Relaxed surfaces of Pd2B (Pbcn)

Miller indices refer to the conventional cell with roughly a = 4.7 Å, b = 6.1 Å, c = 5.3 Å. A slab's termination, or an adsorbate's site, needn't be the most stable one. Unless it was free, the lattice is the bulk crystal's, which may come from another functional.

A (110) slab (12 B and 24 Pd atoms), relaxed in RPBE:
36
Lattice="5.4147 0 0 0 7.7471 0 0 0 24.5594" pbc="T T F"
Pd 3.075 1.705 7.226
Pd 5.047 5.578 7.226
B 1.356 0.921 7.997
B 1.352 4.794 7.997
Pd 0.487 2.848 8.085
Pd 2.221 6.721 8.085
Pd 4.99 0.264 8.888
Pd 3.132 4.138 8.888
B 4.069 2.2 8.982
B 4.053 6.074 8.982
Pd 2.303 1.316 9.909
Pd 0.405 5.19 9.909
Pd 4.977 2.549 10.92
Pd 3.145 6.423 10.92
Pd 2.288 3.643 11.743
Pd 0.42 7.517 11.743
B 1.355 1.708 11.766
B 1.352 5.581 11.766
Pd 3.127 1.072 12.816
B 4.06 3.008 12.793
Pd 4.995 4.946 12.816
B 4.062 6.881 12.793
Pd 0.437 2.166 13.639
Pd 2.27 6.04 13.639
Pd 3.112 3.399 14.651
Pd 5.01 7.273 14.651
B 1.346 2.515 15.578
B 1.361 6.389 15.578
Pd 2.282 0.578 15.672
Pd 0.425 4.451 15.672
Pd 4.928 1.868 16.474
Pd 3.194 5.741 16.474
B 4.059 3.795 16.562
B 4.063 7.668 16.562
Pd 2.34 3.011 17.333
Pd 0.368 6.884 17.333

A (110) slab with H added as an adsorbate (24 B, 1 H and 48 Pd atoms), relaxed in RPBE with the first 36 atoms held:
73
Lattice="5.4147 7.7471 0 -5.4147 7.7471 0 0 0 24.5594" pbc="T T F"
Pd -0.368 5.578 5.976
Pd -2.34 9.452 5.976
Pd 3.075 9.452 5.976
Pd -0.368 13.325 5.976
B 1.352 4.794 6.747
B -4.059 8.668 6.747
B 1.356 8.668 6.747
B 1.352 12.541 6.747
Pd 0.487 2.848 6.835
Pd -3.194 6.721 6.835
Pd 2.221 6.721 6.835
Pd 0.487 10.595 6.835
Pd -2.282 4.138 7.638
Pd -0.425 8.011 7.638
Pd 4.99 8.011 7.638
Pd -2.282 11.885 7.638
B -1.346 2.2 7.732
B -1.361 6.074 7.732
B 4.053 6.074 7.732
B -1.346 9.947 7.732
Pd 0.405 5.19 8.659
Pd -3.112 9.063 8.659
Pd 2.303 9.063 8.659
Pd 0.405 12.937 8.659
Pd -0.437 2.549 9.67
Pd -2.27 6.423 9.67
Pd 3.145 6.423 9.67
Pd -0.437 10.296 9.67
Pd 2.288 3.643 10.493
B 1.352 5.581 10.516
Pd -4.995 7.517 10.493
Pd 0.42 7.517 10.493
B -4.06 9.455 10.516
B 1.355 9.455 10.516
Pd 2.288 11.39 10.493
B 1.352 13.328 10.516
Pd -0.425 4.947 11.547
B -1.355 6.882 11.542
B 4.061 6.89 11.533
B -1.353 10.757 11.536
B -1.363 3.015 11.554
Pd -2.284 8.821 11.553
Pd 3.127 8.829 11.566
Pd -0.423 12.697 11.553
Pd 0.436 2.169 12.383
Pd -3.139 6.02 12.394
Pd 2.266 6.064 12.379
Pd 0.443 9.918 12.38
Pd -2.259 3.401 13.444
Pd -0.407 7.273 13.399
Pd 4.996 7.267 13.395
Pd -2.293 11.158 13.389
B 1.358 2.525 14.312
B -4.071 6.407 14.311
B 1.367 6.385 14.312
B 1.36 10.266 14.294
Pd 0.427 4.457 14.376
Pd -3.133 8.338 14.383
Pd 2.281 8.324 14.431
Pd 0.436 12.205 14.412
Pd -0.478 1.876 15.199
Pd 3.196 5.746 15.226
Pd -0.487 9.626 15.207
Pd -2.281 5.792 15.282
B -1.359 7.697 15.304
B 4.059 7.684 15.316
B -1.344 11.554 15.301
B -1.314 3.831 15.461
Pd 0.364 6.893 16.062
Pd 2.305 10.7 16.074
Pd -3.071 10.771 16.069
Pd 0.369 14.649 16.075
H -1.522 4.497 16.574

A (110) slab with H added as an adsorbate (24 B, 1 H and 48 Pd atoms), relaxed in RPBE with the first 36 atoms held:
73
Lattice="5.4147 7.7471 0 -5.4147 7.7471 0 0 0 24.5594" pbc="T T F"
Pd -0.368 5.578 5.976
Pd -2.34 9.452 5.976
Pd 3.075 9.452 5.976
Pd -0.368 13.325 5.976
B 1.352 4.794 6.747
B -4.059 8.668 6.747
B 1.356 8.668 6.747
B 1.352 12.541 6.747
Pd 0.487 2.848 6.835
Pd -3.194 6.721 6.835
Pd 2.221 6.721 6.835
Pd 0.487 10.595 6.835
Pd -2.282 4.138 7.638
Pd -0.425 8.011 7.638
Pd 4.99 8.011 7.638
Pd -2.282 11.885 7.638
B -1.346 2.2 7.732
B -1.361 6.074 7.732
B 4.053 6.074 7.732
B -1.346 9.947 7.732
Pd 0.405 5.19 8.659
Pd -3.112 9.063 8.659
Pd 2.303 9.063 8.659
Pd 0.405 12.937 8.659
Pd -0.437 2.549 9.67
Pd -2.27 6.423 9.67
Pd 3.145 6.423 9.67
Pd -0.437 10.296 9.67
Pd 2.288 3.643 10.493
B 1.352 5.581 10.516
Pd -4.995 7.517 10.493
Pd 0.42 7.517 10.493
B -4.06 9.455 10.516
B 1.355 9.455 10.516
Pd 2.288 11.39 10.493
B 1.352 13.328 10.516
B -1.346 3.016 11.543
B -1.348 6.882 11.541
B 4.064 6.882 11.543
Pd -2.286 8.814 11.542
Pd 3.139 8.829 11.549
B -1.358 10.755 11.531
Pd -0.421 4.948 11.567
Pd -0.426 12.694 11.555
Pd 0.458 2.199 12.397
Pd -3.141 6.048 12.387
Pd 2.271 6.027 12.383
Pd 0.418 9.894 12.39
Pd -2.288 3.403 13.416
Pd -0.41 7.278 13.407
Pd 5.046 7.296 13.383
Pd -2.26 11.091 13.42
B -4.029 6.399 14.336
B 1.366 6.383 14.32
Pd 2.315 8.3 14.336
B 1.358 10.257 14.264
B 1.359 2.527 14.351
Pd -3.092 8.34 14.441
Pd 0.435 12.214 14.364
Pd 0.435 4.458 14.482
Pd -0.475 1.871 15.238
Pd -2.201 5.74 15.228
Pd 3.225 5.74 15.186
B -1.369 3.779 15.333
B -1.322 7.682 15.329
B 4.074 7.675 15.282
B -1.327 11.55 15.307
Pd -0.388 9.644 15.394
Pd 0.399 6.907 16.084
Pd 2.264 10.658 16.065
Pd -3.042 10.768 16.096
Pd 0.371 14.627 16.072
H 0.685 9.849 16.744

A (110) slab with H added as an adsorbate (24 B, 1 H and 48 Pd atoms), relaxed in RPBE with the first 36 atoms held:
73
Lattice="5.4147 7.7471 0 -5.4147 7.7471 0 0 0 24.5594" pbc="T T F"
Pd -0.368 5.578 5.976
Pd -2.34 9.452 5.976
Pd 3.075 9.452 5.976
Pd -0.368 13.325 5.976
B 1.352 4.794 6.747
B -4.059 8.668 6.747
B 1.356 8.668 6.747
B 1.352 12.541 6.747
Pd 0.487 2.848 6.835
Pd -3.194 6.721 6.835
Pd 2.221 6.721 6.835
Pd 0.487 10.595 6.835
Pd -2.282 4.138 7.638
Pd -0.425 8.011 7.638
Pd 4.99 8.011 7.638
Pd -2.282 11.885 7.638
B -1.346 2.2 7.732
B -1.361 6.074 7.732
B 4.053 6.074 7.732
B -1.346 9.947 7.732
Pd 0.405 5.19 8.659
Pd -3.112 9.063 8.659
Pd 2.303 9.063 8.659
Pd 0.405 12.937 8.659
Pd -0.437 2.549 9.67
Pd -2.27 6.423 9.67
Pd 3.145 6.423 9.67
Pd -0.437 10.296 9.67
Pd 2.288 3.643 10.493
B 1.352 5.581 10.516
Pd -4.995 7.517 10.493
Pd 0.42 7.517 10.493
B -4.06 9.455 10.516
B 1.355 9.455 10.516
Pd 2.288 11.39 10.493
B 1.352 13.328 10.516
B -1.36 3.008 11.538
B -1.356 6.874 11.542
B 4.057 6.887 11.542
Pd -2.279 8.818 11.544
B -1.356 10.76 11.539
Pd -0.423 4.946 11.564
Pd 3.122 8.818 11.577
Pd -0.421 12.701 11.563
Pd 0.436 2.172 12.382
Pd -3.139 6.027 12.407
Pd 2.269 6.038 12.391
Pd 0.446 9.943 12.381
Pd -2.314 3.407 13.394
Pd -0.369 7.318 13.367
Pd 4.999 7.266 13.403
Pd -2.306 11.145 13.392
B 1.345 2.513 14.321
B -4.061 6.394 14.334
B 1.353 6.38 14.321
B 1.346 10.268 14.326
Pd 0.425 4.443 14.416
Pd -3.146 8.316 14.381
Pd 0.432 12.21 14.439
Pd 2.23 8.312 14.509
Pd -0.505 1.864 15.188
Pd 3.176 5.736 15.24
B -1.353 7.712 15.231
Pd -0.491 9.633 15.198
B -1.377 3.783 15.288
Pd -2.224 5.746 15.333
B 4.047 7.664 15.311
B -1.36 11.557 15.3
Pd 0.273 6.827 16.098
Pd -3.067 10.737 16.072
Pd 2.328 10.759 16.089
Pd 0.351 14.635 16.087
H -1.042 5.759 16.678

A (110) slab with S added as an adsorbate (24 B, 48 Pd and 1 S atoms), relaxed in RPBE with the first 36 atoms held:
73
Lattice="5.4147 7.7471 0 -5.4147 7.7471 0 0 0 24.5594" pbc="T T F"
Pd -0.368 5.578 5.976
Pd -2.34 9.452 5.976
Pd 3.075 9.452 5.976
Pd -0.368 13.325 5.976
B 1.352 4.794 6.747
B -4.059 8.668 6.747
B 1.356 8.668 6.747
B 1.352 12.541 6.747
Pd 0.487 2.848 6.835
Pd -3.194 6.721 6.835
Pd 2.221 6.721 6.835
Pd 0.487 10.595 6.835
Pd -2.282 4.138 7.638
Pd -0.425 8.011 7.638
Pd 4.99 8.011 7.638
Pd -2.282 11.885 7.638
B -1.346 2.2 7.732
B -1.361 6.074 7.732
B 4.053 6.074 7.732
B -1.346 9.947 7.732
Pd 0.405 5.19 8.659
Pd -3.112 9.063 8.659
Pd 2.303 9.063 8.659
Pd 0.405 12.937 8.659
Pd -0.437 2.549 9.67
Pd -2.27 6.423 9.67
Pd 3.145 6.423 9.67
Pd -0.437 10.296 9.67
Pd 2.288 3.643 10.493
B 1.352 5.581 10.516
Pd -4.995 7.517 10.493
Pd 0.42 7.517 10.493
B -4.06 9.455 10.516
B 1.355 9.455 10.516
Pd 2.288 11.39 10.493
B 1.352 13.328 10.516
B -1.352 2.999 11.544
Pd -0.435 4.943 11.533
B -1.361 6.879 11.538
Pd 3.135 8.819 11.545
B -1.347 10.766 11.534
B 4.085 6.886 11.571
Pd -2.279 8.83 11.551
Pd -0.409 12.694 11.583
Pd 0.428 2.133 12.4
Pd 2.278 6.027 12.372
Pd -3.178 6.08 12.386
Pd 0.437 9.913 12.393
Pd -2.338 3.426 13.375
Pd -0.397 7.253 13.382
Pd -2.281 11.135 13.397
Pd 4.933 7.264 13.46
B 1.374 2.508 14.309
B -4.119 6.417 14.33
B 1.381 6.372 14.303
Pd 2.306 8.302 14.342
B 1.358 10.233 14.325
Pd 0.444 4.444 14.352
Pd -3.115 8.31 14.382
Pd 0.485 12.172 14.511
B -1.349 3.802 15.231
Pd -2.233 5.727 15.186
Pd 3.217 5.722 15.185
Pd -0.472 9.586 15.223
Pd -0.381 1.923 15.32
B -1.347 7.642 15.278
B -1.33 11.525 15.305
B 3.846 7.699 15.797
Pd 0.377 6.856 16.055
Pd 2.455 10.605 16.104
Pd -3.051 10.744 16.074
Pd 0.351 14.623 16.108
S 3.668 8.689 17.305

A (110) slab (24 B and 48 Pd atoms), relaxed in RPBE with the first 36 atoms held:
72
Lattice="5.4147 7.7471 0 -5.4147 7.7471 0 0 0 24.5594" pbc="T T F"
Pd -0.368 5.578 5.976
Pd -2.34 9.452 5.976
Pd 3.075 9.452 5.976
Pd -0.368 13.325 5.976
B 1.352 4.794 6.747
B -4.059 8.668 6.747
B 1.356 8.668 6.747
B 1.352 12.541 6.747
Pd 0.487 2.848 6.835
Pd -3.194 6.721 6.835
Pd 2.221 6.721 6.835
Pd 0.487 10.595 6.835
Pd -2.282 4.138 7.638
Pd -0.425 8.011 7.638
Pd 4.99 8.011 7.638
Pd -2.282 11.885 7.638
B -1.346 2.2 7.732
B -1.361 6.074 7.732
B 4.053 6.074 7.732
B -1.346 9.947 7.732
Pd 0.405 5.19 8.659
Pd -3.112 9.063 8.659
Pd 2.303 9.063 8.659
Pd 0.405 12.937 8.659
Pd -0.437 2.549 9.67
Pd -2.27 6.423 9.67
Pd 3.145 6.423 9.67
Pd -0.437 10.296 9.67
Pd 2.288 3.643 10.493
B 1.352 5.581 10.516
Pd -4.995 7.517 10.493
Pd 0.42 7.517 10.493
B -4.06 9.455 10.516
B 1.355 9.455 10.516
Pd 2.288 11.39 10.493
B 1.352 13.328 10.516
B -1.354 3.009 11.541
B -1.352 6.883 11.542
B 4.062 6.882 11.542
B -1.354 10.756 11.541
Pd -0.421 4.947 11.561
Pd -2.285 8.821 11.561
Pd 3.13 8.821 11.561
Pd -0.422 12.694 11.561
Pd 0.439 2.167 12.388
Pd -3.142 6.039 12.388
Pd 2.272 6.039 12.388
Pd 0.438 9.913 12.388
Pd -2.299 3.396 13.399
Pd -0.401 7.27 13.398
Pd 5.017 7.271 13.397
Pd -2.3 11.143 13.398
B 1.352 2.509 14.326
B -4.048 6.382 14.328
B 1.364 6.384 14.326
B 1.352 10.257 14.325
Pd 0.432 4.446 14.422
Pd -3.128 8.318 14.42
Pd 2.286 8.319 14.417
Pd 0.432 12.193 14.419
Pd -0.481 1.862 15.221
Pd -2.214 5.735 15.222
Pd 3.199 5.735 15.219
Pd -0.481 9.609 15.221
B -1.351 3.789 15.309
B -1.346 7.663 15.309
B 4.069 7.662 15.301
B -1.351 11.536 15.308
Pd 0.371 6.878 16.082
Pd -3.066 10.747 16.081
Pd 2.347 10.749 16.081
Pd 0.369 14.622 16.08
